Relaxed point defects in CuHg2GaS4 (I-4)

Each is one defect in a periodic cell, named by the atoms that it adds and removes. Nearby atoms may have rearranged, and its site needn't be the most stable one. Unless it was free, the lattice is the bulk crystal's, which may come from another functional.

One S vacancy (Cu6Ga6Hg12S23, charge +2), relaxed in r2SCAN:
47
Lattice="2.8307 -8.4921 -5.4861 2.8307 8.4921 -5.4861 8.4921 -2.8307 5.4861" pbc="T T T"
Hg 5.699 -2.78 -8.142
S 7.316 1.459 -6.88
S 7.354 -4.291 -6.802
S 3.994 -1.425 -6.813
S 9.642 -1.375 -6.843
S 4.007 4.259 -6.832
Hg 5.706 0.027 -5.618
Hg 5.591 -5.697 -5.474
Cu 2.832 -2.845 -5.462
Cu 8.506 -2.807 -5.485
Cu 14.107 -2.846 -5.489
Cu 2.882 2.803 -5.498
S 7.037 -1.658 -4.158
S 7.086 4.039 -4.175
S 7.065 -7.299 -4.116
S 4.269 -3.992 -4.125
S 9.911 -3.993 -4.122
S 12.721 -1.648 -4.124
S 4.24 1.577 -4.13
S 9.875 1.674 -4.127
S 4.23 7.319 -4.13
Hg 8.802 -0.304 -3.076
Ga 5.346 3.187 -3.107
Ga 5.634 -8.471 -2.753
Hg 2.805 -5.626 -2.794
Hg 8.494 -5.675 -2.737
Ga 5.675 -2.844 -2.728
Ga 11.353 -2.828 -2.717
Hg 2.719 -0.011 -2.701
Ga 11.31 2.812 -2.72
S 10.168 -7.054 -1.368
S 6.847 -4.246 -1.364
S 4.527 -1.345 -1.426
S 10.111 4.272 -1.414
S 10.177 -1.45 -1.316
S 1.136 1.418 -1.339
Hg 2.832 -2.726 -0.106
Hg 8.524 -8.469 -0.048
Cu 5.663 -5.652 -0.033
Hg 8.512 -2.911 -0.006
Cu 5.386 -0.381 0.358
Hg 8.845 3.052 0.37
S 7.158 -1.204 1.348
S 9.903 -4.53 1.381
S 9.983 1.128 1.397
Hg 5.613 -2.745 2.749
Ga 8.488 0.013 2.759

One S vacancy (Cu6Ga6Hg12S23, charge -2), relaxed in r2SCAN:
47
Lattice="2.8307 -8.4921 -5.4861 2.8307 8.4921 -5.4861 8.4921 -2.8307 5.4861" pbc="T T T"
Hg 5.741 -2.988 -8.228
Ga 8.517 0 -8.174
S 4.016 -1.429 -6.907
S 4.06 4.322 -6.877
S 9.718 -1.413 -6.835
S 7.345 1.432 -6.82
Hg 5.772 -5.654 -5.521
Cu 2.86 -2.823 -5.477
Hg 5.644 -0.084 -5.53
Cu 8.573 -2.855 -5.449
Hg 11.245 0.06 -5.352
S 4.18 1.718 -4.352
S 7.108 4.165 -4.26
S 10.062 -4.003 -4.177
S 4.335 -3.983 -4.129
S 7.172 -1.609 -4.116
S 12.782 -1.629 -4.122
S 4.258 7.318 -4.056
S 7.111 -7.305 -4.022
S 9.9 1.707 -4.044
Ga 5.765 2.756 -3.022
Hg 2.863 -5.635 -2.759
Hg 8.696 -5.574 -2.765
Ga 5.772 -2.79 -2.767
Hg 2.903 0.095 -2.826
Hg 7.43 0.816 -2.785
Ga 11.304 -2.764 -2.741
Hg 8.585 5.482 -2.548
S 10.059 -1.255 -1.584
S 6.913 -4.218 -1.383
S 4.64 -1.28 -1.397
S 4.719 4.097 -1.392
S 10.191 -7.141 -1.306
S 1.246 1.363 -1.277
S 10.109 4.068 -1.195
Hg 8.651 -2.723 -0.161
Hg 2.853 -2.659 -0.106
Cu 11.184 0.08 -0.146
Cu 5.73 -5.619 0.005
Hg 7.466 1.819 -0.027
Cu 11.295 5.587 0.011
Cu 5.667 -0.189 0.317
S 9.948 -4.435 1.36
S 9.921 1.161 1.42
S 7.189 -1.337 1.511
Ga 8.483 -5.564 2.755
Ga 8.594 -0.037 2.808

One S vacancy (Cu6Ga6Hg12S23, charge -1, atomic moments summing to 0.7 μB), relaxed in r2SCAN:
47
Lattice="2.8307 -8.4921 -5.4861 2.8307 8.4921 -5.4861 8.4921 -2.8307 5.4861" pbc="T T T"
Hg 5.696 -2.899 -8.25
S 7.486 -4.336 -6.885
S 4.018 -1.426 -6.887
S 9.711 -1.405 -6.863
S 7.369 1.437 -6.872
S 4.038 4.294 -6.882
Hg 5.72 -0.075 -5.555
Hg 5.724 -5.629 -5.528
Cu 2.845 -2.828 -5.475
Cu 8.557 -2.834 -5.45
Hg 11.222 0.041 -5.332
S 4.223 1.673 -4.289
S 10.006 -4.063 -4.19
S 7.109 4.113 -4.226
S 7.139 -7.275 -4.093
S 4.329 -3.965 -4.124
S 12.769 -1.657 -4.146
S 7.209 -1.548 -4.053
S 4.271 7.322 -4.11
S 9.845 1.667 -4.026
Ga 5.726 2.798 -2.96
Hg 2.848 -5.643 -2.78
Ga 5.771 -2.774 -2.766
Ga 11.313 -2.806 -2.769
Hg 2.882 0.045 -2.796
Ga 5.709 -8.488 -2.75
Hg 8.619 -5.588 -2.685
Hg 7.458 0.791 -2.568
Hg 8.587 5.549 -2.587
S 10.077 -1.297 -1.587
S 6.891 -4.205 -1.357
S 4.622 -1.304 -1.377
S 10.172 -7.141 -1.307
S 1.224 1.366 -1.296
S 10.065 4.074 -1.227
Hg 8.677 -2.755 -0.148
Hg 2.847 -2.731 -0.099
Cu 11.241 -0.011 -0.13
Cu 5.721 -5.633 0.005
Hg 7.761 2.012 -0.007
Cu 11.279 5.572 -0.026
Cu 5.723 -0.114 0.24
S 9.925 -4.463 1.372
S 7.192 -1.284 1.441
S 9.948 1.12 1.397
Ga 8.445 -5.596 2.749
Ga 8.565 -0.037 2.807

One Ga vacancy (Cu6Ga5Hg12S24, charge -3), loosely relaxed in r2SCAN:
47
Lattice="2.8307 -8.4921 -5.4861 2.8307 8.4921 -5.4861 8.4921 -2.8307 5.4861" pbc="T T T"
Cu 5.659 -0.012 -10.958
Hg 5.67 2.828 -8.174
Hg 5.785 -2.876 -8.051
S 7.435 -4.279 -6.91
S 4.006 -1.399 -6.863
S 9.684 -1.421 -6.871
S 7.334 1.393 -6.834
S 3.99 4.251 -6.833
Hg 5.776 -5.56 -5.663
Cu 2.837 -2.828 -5.483
Cu 8.434 -2.83 -5.526
Hg 11.275 0.007 -5.496
Cu 2.826 2.788 -5.454
Hg 5.784 5.557 -5.373
Hg 5.536 0.111 -5.331
S 9.93 -3.987 -4.168
S 7.069 -7.336 -4.139
S 4.244 -4.026 -4.115
S 7.057 -1.643 -4.139
S 12.728 -1.648 -4.117
S 9.901 1.652 -4.107
S 4.275 1.778 -4.069
S 7.027 3.89 -4.076
S 4.267 7.311 -4.134
Hg 2.899 0.125 -2.907
Hg 8.435 5.513 -2.926
Hg 8.497 -5.649 -2.839
Ga 5.647 -2.803 -2.756
Ga 11.31 -2.847 -2.754
Ga 5.662 -8.494 -2.747
Ga 11.313 2.823 -2.724
Hg 8.321 0.064 -2.581
S 10.139 -7.073 -1.37
S 6.849 -4.237 -1.395
S 4.46 -1.415 -1.38
S 10.136 -1.406 -1.407
S 6.719 1.454 -1.384
S 1.17 1.425 -1.33
S 10.147 4.226 -1.342
Hg 8.417 2.683 -0.136
Cu 5.642 -5.604 0.026
Hg 8.501 -2.816 -0.018
Cu 5.715 -0.013 -0.014
S 9.895 -4.488 1.38
S 7.095 -1.195 1.408
S 9.915 1.205 1.398
Ga 8.527 0.007 2.755

One Ga vacancy (Cu6Ga5Hg12S24, charge -2, atomic moments summing to 0.9 μB), relaxed in r2SCAN:
47
Lattice="2.8307 -8.4921 -5.4861 2.8307 8.4921 -5.4861 8.4921 -2.8307 5.4861" pbc="T T T"
Cu 5.664 -0.013 -10.955
Ga 8.484 -0.007 -8.224
Hg 5.674 2.835 -8.172
Hg 5.784 -2.859 -8.058
S 7.432 -4.259 -6.891
S 4.009 -1.402 -6.855
S 9.686 -1.426 -6.871
S 7.329 1.394 -6.826
S 3.992 4.254 -6.829
Hg 5.773 -5.564 -5.668
Cu 2.834 -2.827 -5.477
Cu 8.439 -2.825 -5.503
Hg 11.287 0.002 -5.504
Cu 2.818 2.79 -5.45
Hg 5.794 5.557 -5.368
Hg 5.524 0.124 -5.344
S 9.938 -3.986 -4.159
S 7.054 -7.338 -4.13
S 4.244 -4.036 -4.128
S 7.047 -1.637 -4.145
S 12.74 -1.641 -4.116
S 9.899 1.652 -4.115
S 4.255 1.778 -4.063
S 7.028 3.885 -4.064
S 4.267 7.305 -4.138
Hg 2.888 0.111 -2.9
Hg 8.438 5.519 -2.928
Hg 8.498 -5.655 -2.839
Ga 5.64 -2.813 -2.763
Ga 11.329 -2.841 -2.756
Ga 11.311 2.824 -2.724
Hg 8.346 0.068 -2.616
S 10.141 -7.071 -1.376
S 6.849 -4.24 -1.403
S 4.456 -1.418 -1.387
S 10.135 -1.411 -1.403
S 6.73 1.425 -1.367
S 1.173 1.422 -1.335
S 10.145 4.232 -1.344
Hg 8.423 2.695 -0.144
Cu 5.642 -5.595 0.028
Hg 8.497 -2.828 -0.021
Cu 5.7 -0.015 -0.003
S 9.89 -4.491 1.375
S 7.097 -1.189 1.395
S 9.922 1.208 1.397
Ga 8.526 0.006 2.755

One interstitial S atom (Cu6Ga6Hg12S25, charge -2), loosely relaxed in r2SCAN:
49
Lattice="2.8307 -8.4921 -5.4861 2.8307 8.4921 -5.4861 8.4921 -2.8307 5.4861" pbc="T T T"
Hg 5.714 -2.623 -8.229
Hg 5.596 2.844 -8.179
Ga 8.683 -0.137 -8.147
S 7.265 1.461 -6.971
S 7.356 -4.208 -6.917
S 4.022 -1.334 -6.823
S 4.062 4.309 -6.803
S 9.158 -0.897 -6.018
Cu 2.855 -8.415 -5.479
Hg 5.588 -5.454 -5.536
Cu 8.564 -2.965 -5.461
Hg 5.828 0.018 -5.459
Cu 8.5 2.696 -5.5
Hg 5.741 5.657 -5.21
S 6.958 -7.042 -4.156
S 10.042 -4.068 -4.167
S 12.729 -1.59 -4.189
S 4.184 1.587 -4.187
S 7.032 3.781 -4.159
S 4.128 -3.945 -4.122
S 9.984 1.676 -4.097
S 4.264 7.441 -4.117
S 6.982 -1.793 -4.031
Hg 8.457 -5.521 -2.826
Ga 11.384 -2.781 -2.79
Hg 2.788 -0.019 -2.793
Hg 8.558 -0.039 -2.847
Ga 5.582 2.76 -2.802
Ga 5.527 -2.837 -2.679
Ga 11.336 2.786 -2.713
Hg 8.543 5.323 -2.333
S 10.216 -7.036 -1.49
S 10.167 -1.471 -1.416
S 4.373 -1.393 -1.371
S 6.725 1.337 -1.443
S 1.185 1.46 -1.395
S 6.75 -4.26 -1.329
S 10.252 4.105 -1.171
Hg 8.591 -8.55 -0.412
Cu 11.284 -5.607 -0.065
Cu 11.323 -0.002 -0.087
Hg 8.423 2.512 -0.017
Hg 8.365 -2.921 0.106
Cu 5.491 0.009 0.155
S 7.637 -0.738 0.84
S 9.859 -4.509 1.347
S 10.151 1.299 1.415
S 4.824 -1.352 1.992
Ga 8.647 0.048 2.641

One interstitial S atom (Cu6Ga6Hg12S25, charge -1, atomic moments summing to 0.8 μB), loosely relaxed in r2SCAN:
49
Lattice="2.8307 -8.4921 -5.4861 2.8307 8.4921 -5.4861 8.4921 -2.8307 5.4861" pbc="T T T"
Hg 5.715 -2.626 -8.237
Hg 5.606 2.832 -8.203
S 7.298 -4.207 -6.895
S 7.285 1.48 -6.941
S 4.025 -1.347 -6.821
S 4.057 4.272 -6.808
S 9.175 -1.09 -6.196
Hg 5.474 -5.443 -5.62
Cu 2.852 -8.463 -5.495
Hg 5.81 0.023 -5.485
Cu 8.429 -3.008 -5.352
Cu 8.469 2.735 -5.446
Hg 5.738 5.629 -5.27
S 6.89 -7.017 -4.236
S 12.747 -1.629 -4.185
S 4.208 1.596 -4.156
S 9.989 -4.064 -4.124
S 4.133 -3.933 -4.105
S 9.946 1.633 -4.103
S 7.053 3.876 -4.081
S 4.304 7.412 -4.141
S 6.985 -1.739 -4.006
Hg 8.421 -5.61 -2.819
Ga 11.384 -2.803 -2.787
Hg 2.793 -0.004 -2.767
Hg 8.519 -0.026 -2.788
Ga 5.572 2.805 -2.767
Ga 5.793 -8.549 -2.698
Ga 5.543 -2.836 -2.666
Ga 11.345 2.746 -2.736
Hg 8.758 5.418 -2.518
S 10.161 -7.052 -1.46
S 10.196 -1.451 -1.415
S 1.117 1.447 -1.433
S 6.721 1.377 -1.402
S 6.743 -4.28 -1.329
S 4.388 -1.402 -1.329
S 10.242 4.079 -1.217
Hg 8.54 -8.574 -0.275
Cu 11.284 -5.626 -0.078
Hg 8.506 -2.995 -0.07
Cu 11.339 -0.007 -0.042
Hg 8.412 2.594 0.03
Cu 5.595 -0.02 0.194
S 7.669 -0.814 0.796
S 9.885 -4.523 1.367
S 10.116 1.295 1.405
S 5.035 -1.076 2.122
Ga 8.582 0.078 2.629

One interstitial Hg atom (Cu6Ga6Hg13S24, charge +2), loosely relaxed in r2SCAN:
49
Lattice="2.8307 -8.4921 -5.4861 2.8307 8.4921 -5.4861 8.4921 -2.8307 5.4861" pbc="T T T"
Hg 5.699 -2.703 -8.198
S 7.304 -4.207 -6.882
S 3.975 -1.37 -6.87
S 9.499 -1.231 -6.787
S 7.22 1.495 -6.819
S 4.074 4.204 -6.82
Hg 5.634 -5.559 -5.537
Cu 8.479 -2.841 -5.506
Hg 5.623 -0.007 -5.487
Cu 2.842 2.824 -5.507
Cu 8.463 2.852 -5.457
S 6.785 3.963 -4.288
S 7.076 -1.644 -4.154
S 4.204 7.422 -4.154
S 7.024 -7.244 -4.133
S 4.248 -3.947 -4.142
S 9.894 -3.94 -4.131
S 12.699 -1.586 -4.148
S 4.15 1.585 -4.136
S 9.872 1.694 -4.065
Ga 5.511 -8.316 -2.76
Hg 2.859 -5.615 -2.822
Hg 8.449 -5.59 -2.764
Ga 5.662 -2.795 -2.758
Ga 11.324 -2.769 -2.752
Ga 5.496 2.781 -2.768
Hg 2.77 0.001 -2.716
Hg 8.413 -0.018 -2.716
Ga 11.415 2.749 -2.715
Hg 8.505 4.271 -2.738
S 10.15 -7.024 -1.416
S 6.779 -4.235 -1.352
S 10.131 -1.38 -1.371
S 4.547 -1.342 -1.37
S 1.174 1.471 -1.356
S 6.819 1.508 -1.393
S 10.293 4.133 -1.224
Hg 8.629 -3.035 -0.161
Hg 2.726 -2.573 -0.196
Cu 11.28 -11.208 -0.004
Cu 11.327 -5.638 -0.034
Cu 5.654 0.102 0.021
Hg 8.533 -8.335 0.094
Hg 8.392 2.737 0.262
S 7.389 -1.011 1.139
S 9.935 -4.526 1.393
S 10.047 1.245 1.372
Hg 5.577 -1.34 2.59
Ga 8.633 0.119 2.749

One interstitial Ga atom (Cu6Ga7Hg12S24, charge +3), loosely relaxed in r2SCAN:
49
Lattice="2.8307 -8.4921 -5.4861 2.8307 8.4921 -5.4861 8.4921 -2.8307 5.4861" pbc="T T T"
Hg 6.234 -2.874 -8.164
Ga 8.477 -0.037 -8.187
S 4.067 -1.395 -6.964
S 7.309 1.439 -6.886
S 9.668 -1.468 -6.832
S 3.991 4.323 -6.843
S 7.349 -4.452 -6.69
Cu 8.518 -2.926 -5.511
Cu 2.865 -2.846 -5.529
Cu 2.865 2.937 -5.488
Cu 8.415 2.875 -5.509
Hg 5.508 -5.773 -5.403
Cu 14.121 -2.792 -5.433
Hg 5.873 0.151 -5.251
Hg 11.059 -0.088 -5.233
S 7.05 -7.431 -4.158
S 4.257 -3.991 -4.152
S 7.133 -1.726 -4.157
S 4.179 1.663 -4.153
S 4.249 7.352 -4.158
S 12.761 -1.55 -4.132
S 9.846 1.755 -4.122
S 7.01 4.002 -4.109
S 10.046 -4.118 -3.97
Ga 11.354 -5.644 -2.848
Ga 5.647 -2.805 -2.771
Hg 2.827 -0.065 -2.792
Hg 8.503 -0.034 -2.794
Ga 5.622 2.782 -2.766
Hg 7.984 -5.705 -2.692
Hg 2.822 -5.551 -2.71
Ga 11.363 -2.636 -2.696
S 10.129 -7.067 -1.498
S 4.497 -1.396 -1.4
S 1.181 1.32 -1.374
S 6.761 1.309 -1.388
S 10.218 4.339 -1.4
S 6.778 -4.139 -1.282
S 10.149 -1.301 -1.315
Hg 8.491 2.832 -0.712
Hg 2.871 -2.805 -0.064
Hg 8.594 -2.839 -0.017
Cu 5.663 -0.082 0.024
S 9.941 -4.516 1.296
S 7.101 -1.239 1.316
S 9.816 1.317 1.501
Hg 5.625 -2.808 2.641
Ga 8.528 -5.62 2.7
Ga 8.485 -0.164 2.747

One interstitial Ga atom (Cu6Ga7Hg12S24, charge +1), relaxed in r2SCAN:
49
Lattice="2.8307 -8.4921 -5.4861 2.8307 8.4921 -5.4861 8.4921 -2.8307 5.4861" pbc="T T T"
S 7.022 -1.042 -9.601
Hg 5.742 -2.727 -8.175
Ga 8.381 0.124 -8.167
S 9.634 -1.306 -6.888
S 7.353 -4.229 -6.837
S 4.01 -1.361 -6.847
S 7.25 1.491 -6.811
S 4.086 4.275 -6.775
Hg 5.673 -5.577 -5.494
Cu 2.865 -2.785 -5.481
Cu 8.545 -2.77 -5.537
Cu 2.844 2.861 -5.479
Hg 5.63 0.035 -5.439
S 6.787 3.729 -4.285
S 7.107 -1.628 -4.163
S 7.064 -7.264 -4.076
S 4.261 -3.958 -4.118
S 9.9 -3.915 -4.115
S 12.688 -1.553 -4.109
S 4.11 1.578 -4.096
S 9.932 1.662 -4.084
Hg 2.834 -5.603 -2.771
Ga 5.692 -2.779 -2.776
Hg 8.514 4.515 -2.806
Hg 8.512 -5.592 -2.702
Ga 11.335 -2.764 -2.717
Hg 2.668 -0.011 -2.73
Hg 8.488 -0.011 -2.746
Ga 5.505 2.704 -2.708
Ga 11.398 2.762 -2.711
S 4.536 -1.309 -1.461
S 6.886 1.488 -1.352
S 10.172 -7.009 -1.349
S 6.817 -4.197 -1.346
S 10.154 -1.371 -1.339
S 1.174 1.493 -1.308
S 10.266 4.183 -1.246
Hg 8.475 -8.459 -0.098
Cu 11.26 -11.191 0.029
Cu 5.729 -5.672 0.009
Hg 8.512 -2.838 -0.026
Hg 2.837 -2.651 -0.021
Cu 5.7 0.095 -0.019
Hg 8.446 2.799 0.261
S 7.292 -1.019 1.321
S 9.885 -4.515 1.359
S 10.033 1.253 1.422
Ga 4.932 -1.596 1.662
Ga 8.585 0.118 2.787

One interstitial Ga atom (Cu6Ga7Hg12S24, charge +2, atomic moments summing to 0.7 μB), loosely relaxed in r2SCAN:
49
Lattice="2.8307 -8.4921 -5.4861 2.8307 8.4921 -5.4861 8.4921 -2.8307 5.4861" pbc="T T T"
S 7.012 -1.068 -9.57
Hg 5.664 -2.776 -8.176
Ga 8.323 0.183 -8.17
S 9.663 -1.286 -6.961
S 7.348 -4.214 -6.861
S 3.992 -1.367 -6.857
S 7.221 1.51 -6.773
S 4.106 4.265 -6.763
Cu 8.562 -2.758 -5.591
Hg 5.653 -5.55 -5.542
Cu 2.847 -2.793 -5.492
Cu 2.862 2.858 -5.481
Cu 2.8 -8.362 -5.428
Hg 5.614 -0.009 -5.436
S 6.844 3.864 -4.254
S 7.136 -1.633 -4.182
S 7.04 -7.266 -4.082
S 4.262 -3.956 -4.139
S 9.91 -3.903 -4.146
S 12.696 -1.557 -4.114
S 4.164 1.606 -4.104
S 9.932 1.667 -4.073
Hg 2.835 -5.592 -2.787
Ga 5.709 -2.796 -2.798
Hg 2.699 0.021 -2.756
Hg 8.512 -5.566 -2.743
Ga 11.329 -2.759 -2.727
Hg 8.475 -0.006 -2.735
Ga 5.533 2.731 -2.701
Ga 11.433 2.757 -2.704
Hg 8.569 4.457 -2.747
S 4.536 -1.336 -1.467
S 10.152 -7 -1.377
S 6.811 -4.22 -1.362
S 10.156 -1.364 -1.337
S 1.177 1.475 -1.312
S 6.864 1.466 -1.333
S 10.313 4.159 -1.206
Hg 8.559 -2.898 -0.108
Hg 2.809 -2.585 -0.051
Hg 8.512 -8.422 -0.05
Cu 5.709 -5.659 0.026
Cu 5.665 0.048 -0.001
Hg 8.438 2.777 0.277
S 9.907 -4.505 1.366
S 7.221 -1.139 1.366
S 9.981 1.184 1.408
Ga 4.932 -1.464 1.805
Ga 8.539 0.078 2.804

S in place of one Cu atom (Cu5Ga6Hg12S25, charge +1), loosely relaxed in r2SCAN:
48
Lattice="2.8307 -8.4921 -5.4861 2.8307 8.4921 -5.4861 8.4921 -2.8307 5.4861" pbc="T T T"
S 5.957 0.317 -10.169
S 7.002 -1.199 -9.192
Hg 5.409 -3.212 -8.06
S 7.32 -4.274 -6.832
S 4.018 -1.484 -6.801
S 9.732 -1.482 -6.808
S 3.922 4.296 -6.822
S 7.37 1.432 -6.731
Hg 5.577 -5.777 -5.541
Cu 2.84 -2.914 -5.491
Cu 8.495 -2.861 -5.467
Hg 5.675 -0.032 -5.503
Cu 8.511 2.894 -5.4
S 9.932 -4.074 -4.175
S 9.929 1.574 -4.177
S 4.257 1.668 -4.216
S 7 4.078 -4.165
S 7.056 -7.33 -4.113
S 4.284 -4.029 -4.139
S 7.07 -1.685 -4.135
S 12.83 -1.592 -3.71
Hg 2.825 -0.033 -2.93
Hg 8.454 -5.631 -2.772
Hg 8.47 -0.02 -2.792
Ga 5.626 2.841 -2.802
Ga 11.258 -3 -2.69
Ga 5.665 -2.829 -2.741
Ga 5.771 -8.426 -2.584
Hg 3.031 -5.391 -2.434
S 1.236 1.495 -1.657
S 10.176 4.254 -1.499
S 10.196 -7.085 -1.448
S 6.822 -4.239 -1.355
S 10.152 -1.457 -1.427
S 4.445 -1.383 -1.407
S 6.796 1.418 -1.438
Hg 8.495 2.904 -0.283
Hg 8.517 -8.426 -0.211
Hg 2.777 -2.773 -0.118
Cu 5.611 0.039 -0.057
Cu 11.285 -0.042 -0.053
Hg 8.499 -2.826 -0.019
S 7.025 -1.162 1.244
S 9.825 1.202 1.165
S 9.89 -4.55 1.276
Hg 5.732 -2.865 2.64
Ga 8.465 0.019 2.557
Ga 8.45 -5.67 2.655

S in place of one Hg atom (Cu6Ga6Hg11S25, charge +1, atomic moments summing to 0.8 μB), relaxed in r2SCAN:
48
Lattice="2.8307 -8.4921 -5.4861 2.8307 8.4921 -5.4861 8.4921 -2.8307 5.4861" pbc="T T T"
Hg 5.99 -3.008 -8.467
Hg 5.748 2.74 -8.136
S 7.377 -4.372 -6.856
S 9.724 -1.443 -6.852
S 7.465 1.427 -6.868
S 4.033 4.234 -6.843
S 3.903 -1.112 -6.511
Cu 8.579 -2.914 -5.494
Cu 14.135 -2.817 -5.465
S 5.055 0.258 -5.513
Hg 5.65 -5.674 -5.37
Cu 2.836 -2.814 -5.416
S 7.092 -1.789 -4.256
S 4.011 1.599 -4.188
S 7.07 3.978 -4.168
S 7.151 -7.341 -4.15
S 4.243 -4.007 -4.097
S 9.982 -4.034 -4.061
S 12.75 -1.642 -4.085
S 9.916 1.632 -4.111
S 4.296 7.353 -4.139
Hg 8.345 -0.084 -3.004
Ga 5.735 -2.837 -2.803
Ga 5.718 2.759 -2.794
Ga 5.74 -8.476 -2.724
Hg 8.481 -5.66 -2.734
Ga 11.268 -2.695 -2.71
Ga 11.299 2.791 -2.714
Hg 2.695 -0.166 -2.583
S 6.856 -4.233 -1.354
S 4.566 -1.406 -1.398
S 10.031 -1.301 -1.41
S 6.875 1.367 -1.425
S 10.165 4.244 -1.352
S 10.193 -7.03 -1.337
S 1.181 1.438 -1.315
Hg 2.885 -2.813 -0.091
Hg 8.468 2.849 -0.083
Hg 8.519 -8.476 -0.002
Cu 5.72 -5.676 -0.01
Hg 8.495 -2.799 -0.035
Cu 5.73 -0.012 -0.011
Cu 11.219 0.068 -0.043
S 9.835 -4.504 1.378
S 7.115 -1.163 1.389
S 9.88 1.248 1.409
Hg 5.679 -2.854 2.716
Ga 8.499 0.013 2.789

S in place of one Ga atom (Cu6Ga5Hg12S25, charge +1), loosely relaxed in r2SCAN:
48
Lattice="2.8307 -8.4921 -5.4861 2.8307 8.4921 -5.4861 8.4921 -2.8307 5.4861" pbc="T T T"
Hg 5.562 -2.702 -8.402
Ga 8.486 -0.048 -8.179
Hg 5.614 2.839 -8.177
S 7.33 1.405 -6.867
S 3.993 -1.418 -6.848
S 9.692 -1.448 -6.837
S 3.996 4.293 -6.837
S 7.379 -4.418 -6.595
Hg 5.611 0.081 -5.477
Cu 8.522 -2.831 -5.441
Hg 11.335 -0.035 -5.448
Hg 5.428 -5.833 -5.247
S 4.094 1.632 -4.314
S 7.284 4.062 -4.293
S 7.035 -1.657 -4.19
S 7.062 -7.366 -4.08
S 4.205 -3.973 -4.115
S 9.933 -4.024 -4.101
S 12.768 -1.676 -4.11
S 9.911 1.66 -4.136
S 4.301 7.282 -4.147
Hg 2.867 0.022 -2.901
Hg 8.424 0.035 -2.893
Hg 8.53 -5.711 -2.761
Ga 5.655 -2.811 -2.759
Ga 11.332 -2.814 -2.735
S 5.664 2.873 -2.296
S 6.89 -4.225 -1.458
S 10.058 -1.404 -1.451
S 4.488 -1.374 -1.427
S 1.183 1.373 -1.397
S 10.159 4.29 -1.396
S 10.143 -7.102 -1.344
S 6.797 1.503 -1.161
Cu 5.764 -5.647 -0.114
Cu 11.23 -0.019 -0.125
Cu 11.299 -5.65 -0.017
Hg 2.939 -2.891 0.009
Hg 8.491 -2.849 -0.008
Cu 0.034 -0.017 0.01
Cu 5.629 -0.036 0.017
Hg 8.664 2.934 0.098
S 9.871 -4.504 1.337
S 7.128 -1.138 1.33
S 9.936 1.144 1.386
Hg 5.646 -2.815 2.628
Ga 8.487 -5.647 2.745
Ga 8.49 -0.007 2.777

Cu in place of one S atom (Cu7Ga6Hg12S23, charge +1), relaxed in r2SCAN:
48
Lattice="2.8307 -8.4921 -5.4861 2.8307 8.4921 -5.4861 8.4921 -2.8307 5.4861" pbc="T T T"
Hg 5.551 -2.842 -8.35
Ga 8.488 0.043 -8.176
S 7.326 -4.189 -6.868
S 4.027 -1.39 -6.86
S 9.674 -1.393 -6.84
S 7.333 1.457 -6.81
S 4.089 4.308 -6.84
Hg 5.673 -5.607 -5.503
Cu 2.885 -2.796 -5.464
Cu 8.527 -2.85 -5.458
Hg 5.665 0.018 -5.502
Cu 2.854 2.879 -5.51
Hg 5.634 5.696 -5.325
S 10.027 -4.11 -4.284
S 4.318 -3.926 -4.088
S 7.184 -1.572 -4.113
S 12.756 -1.615 -4.123
S 4.274 1.72 -4.112
S 9.97 1.703 -4.121
S 7.144 4.045 -4.116
S 4.246 7.384 -4.108
S 7.068 -7.221 -4.026
Hg 2.878 -5.63 -2.763
Ga 11.339 -2.875 -2.839
Hg 2.721 0.117 -2.779
Hg 8.625 -5.535 -2.746
Ga 5.766 -2.751 -2.745
Hg 8.574 0.107 -2.695
Ga 5.702 2.91 -2.738
Hg 8.57 5.623 -2.577
Cu 6.168 0.71 -1.626
S 4.695 -1.128 -1.455
S 6.873 -4.199 -1.361
S 10.216 -1.424 -1.39
S 10.186 -7.039 -1.337
S 1.148 1.45 -1.297
S 10.06 4.082 -1.228
Hg 8.003 2.275 -0.605
Hg 8.569 -2.835 -0.062
Hg 8.515 -8.476 -0.041
Cu 5.717 -5.628 0.01
Cu 11.244 5.625 -0.006
Cu 5.438 -0.312 0.517
S 9.812 1.196 1.247
S 9.944 -4.464 1.39
S 7.171 -1.266 1.456
Ga 8.515 -5.602 2.79
Ga 8.527 0.051 2.764

Cu in place of one S atom (Cu7Ga6Hg12S23, charge -1), relaxed in r2SCAN:
48
Lattice="2.8307 -8.4921 -5.4861 2.8307 8.4921 -5.4861 8.4921 -2.8307 5.4861" pbc="T T T"
Hg 5.344 -2.635 -8.481
Ga 8.525 -0.026 -8.17
S 4.094 4.324 -6.875
S 9.724 -1.437 -6.834
S 3.927 -1.331 -6.835
S 7.365 1.416 -6.827
Hg 5.588 -5.537 -5.523
Cu 8.576 -2.94 -5.494
Hg 5.726 -0.12 -5.494
Cu 2.81 -2.795 -5.442
Hg 11.284 0.032 -5.398
S 4.247 1.666 -4.333
S 10.092 -3.998 -4.152
S 7.149 4.111 -4.235
S 4.283 -3.937 -4.08
S 7.199 -1.682 -4.146
S 12.786 -1.643 -4.114
S 9.962 1.695 -4.08
S 4.291 7.292 -4.089
S 7.11 -7.264 -4.015
Ga 5.854 2.663 -3.011
Ga 5.789 -2.777 -2.75
Hg 2.954 0.068 -2.8
Hg 7.612 0.764 -2.796
Hg 2.866 -5.678 -2.74
Hg 8.683 -5.511 -2.713
Ga 11.246 -2.679 -2.729
Hg 8.576 5.46 -2.528
S 10.001 -1.182 -1.561
S 4.67 4.123 -1.49
S 6.911 -4.208 -1.356
S 4.676 -1.273 -1.36
S 10.21 -7.119 -1.315
S 1.241 1.322 -1.266
S 10.084 4.023 -1.179
Cu 5.447 2.356 -0.454
Cu 11.316 0.02 -0.179
Hg 2.925 -2.725 -0.098
Hg 8.639 -2.707 -0.128
Cu 5.749 -5.644 0.004
Cu 11.282 5.548 0.012
Hg 7.812 1.778 0.133
Cu 5.754 -0.058 0.283
S 9.93 -4.398 1.39
S 10.005 1.028 1.443
S 7.155 -1.326 1.528
Ga 8.493 -5.576 2.766
Ga 8.56 -0.089 2.857
